Relaxed structures: La2RuN3

One point defect at a time was put into La2RuN3: N vacancy (next to 2 Ru); La vacancy. The perfect cell has 30 atoms. Its lattice was held, and the atoms relaxed.

La2RuN3 (Immm), relaxed in r2SCAN:
{"group": "Immm", "cell": {"a": 3.679, "b": 3.801, "c": 13.217}, "sites": [["La", "4i", 0, 0, 0.3501], ["N", "2d", 0, 0.5, 0], ["N", "4i", 0, 0, 0.1626], ["Ru", "2a", 0, 0, 0]]}

La2RuN3 (Immm), relaxed in PBEsol:
{"group": "Immm", "cell": {"a": 3.621, "b": 3.791, "c": 13.057}, "sites": [["La", "4i", 0, 0, 0.3508], ["N", "2d", 0, 0.5, 0], ["N", "4i", 0, 0, 0.1617], ["Ru", "2a", 0, 0, 0]]}

A neutral N vacancy (next to 2 Ru) in La2RuN3 (Immm), 30-atom cell, relaxed in r2SCAN:
{"group": "C2/m", "cell": {"a": 11.674, "b": 13.217, "c": 8.283, "beta": 133.68}, "sites": [["La", "4g", 0, 0.1495, 0], ["La", "8j", 0.1026, 0.3513, 0.3935], ["La", "8j", 0.1948, 0.1491, 0.7871], ["N", "4g", 0, 0.3327, 0], ["N", "4i", 0.0955, 0, 0.8896], ["N", "4i", 0.2024, 0.5, 0.297], ["N", "8j", 0.0969, 0.1672, 0.3994], ["N", "8j", 0.1828, 0.3528, 0.7746], ["Ru", "2b", 0, 0.5, 0], ["Ru", "4i", 0.1004, 0, 0.4039], ["Ru", "4i", 0.2148, 0.5, 0.824]]}

A neutral N vacancy (next to 2 Ru) in La2RuN3 (Immm), 30-atom cell, relaxed in PBEsol:
{"group": "C2/m", "cell": {"a": 11.507, "b": 13.057, "c": 8.175, "beta": 133.14}, "sites": [["La", "4g", 0, 0.1492, 0], ["La", "8j", 0.1028, 0.3517, 0.3948], ["La", "8j", 0.1952, 0.1493, 0.7888], ["N", "4g", 0, 0.335, 0], ["N", "4i", 0.0966, 0, 0.892], ["N", "4i", 0.2029, 0.5, 0.298], ["N", "8j", 0.0974, 0.1657, 0.3986], ["N", "8j", 0.1834, 0.351, 0.7757], ["Ru", "2b", 0, 0.5, 0], ["Ru", "4i", 0.0998, 0, 0.4023], ["Ru", "4i", 0.2117, 0.5, 0.8194]]}

A neutral La vacancy in La2RuN3 (Immm), 30-atom cell, relaxed in r2SCAN:
29
Lattice="7.3589 -3.8009 0 3.6795 7.6018 0 -5.5192 -1.9005 6.6085" pbc="T T T"
Ru 3.679 3.801 0.008
N 7.359 1.9 0.074
La 5.519 -1.9 1.912
N 3.679 3.801 1.891
La 1.835 -1.882 1.997
La 1.845 1.882 1.997
La 5.539 1.879 1.973
La 1.82 5.723 1.973
N -0.006 -0.016 2.106
N 3.686 0.016 2.106
N 7.37 -0.017 2.16
N 7.348 3.818 2.16
N 2.026 -1.745 4.518
N 1.654 1.745 4.518
La 3.566 -3.723 4.628
N -2.019 -1.836 4.584
N 5.699 1.836 4.584
N -1.84 1.9 4.56
La 0.113 3.723 4.628
La 0 -0.104 4.659
La 3.68 0.104 4.659
Ru -1.851 -1.948 6.512
Ru 5.531 1.948 6.512
N 1.881 -3.778 6.596
Ru 1.85 -1.914 6.601
N -1.807 -0.015 6.603
Ru 1.829 1.914 6.601
N -1.873 3.816 6.603
N 1.798 3.778 6.596

A neutral La vacancy in La2RuN3 (Immm), 30-atom cell, relaxed in PBEsol:
29
Lattice="7.2428 -3.791 0 3.6214 7.582 0 -5.4321 -1.8955 6.5283" pbc="T T T"
N 7.243 1.896 0.094
La 5.432 -1.896 1.882
La 5.446 1.887 1.944
N 3.621 3.791 1.898
La 1.796 5.695 1.944
La 1.785 -1.895 1.969
La 1.837 1.895 1.969
N -0.002 -0.015 2.089
N 3.623 0.015 2.089
N 7.269 -0.023 2.099
N 7.217 3.814 2.099
N -2 -1.814 4.51
N 1.978 -1.743 4.504
N 1.643 1.743 4.504
N 5.622 1.814 4.51
N -1.811 1.896 4.461
La 3.511 -3.741 4.568
La -0.031 -0.089 4.606
La 3.653 0.089 4.606
La 0.11 3.741 4.568
Ru 1.859 -5.647 6.474
N 1.864 -3.779 6.517
Ru -1.859 -1.935 6.474
Ru 1.825 -1.918 6.501
N -1.81 -0.008 6.524
Ru -1.811 1.896 6.514
Ru 1.797 1.918 6.501
N -1.812 3.799 6.524
N 1.758 3.779 6.517
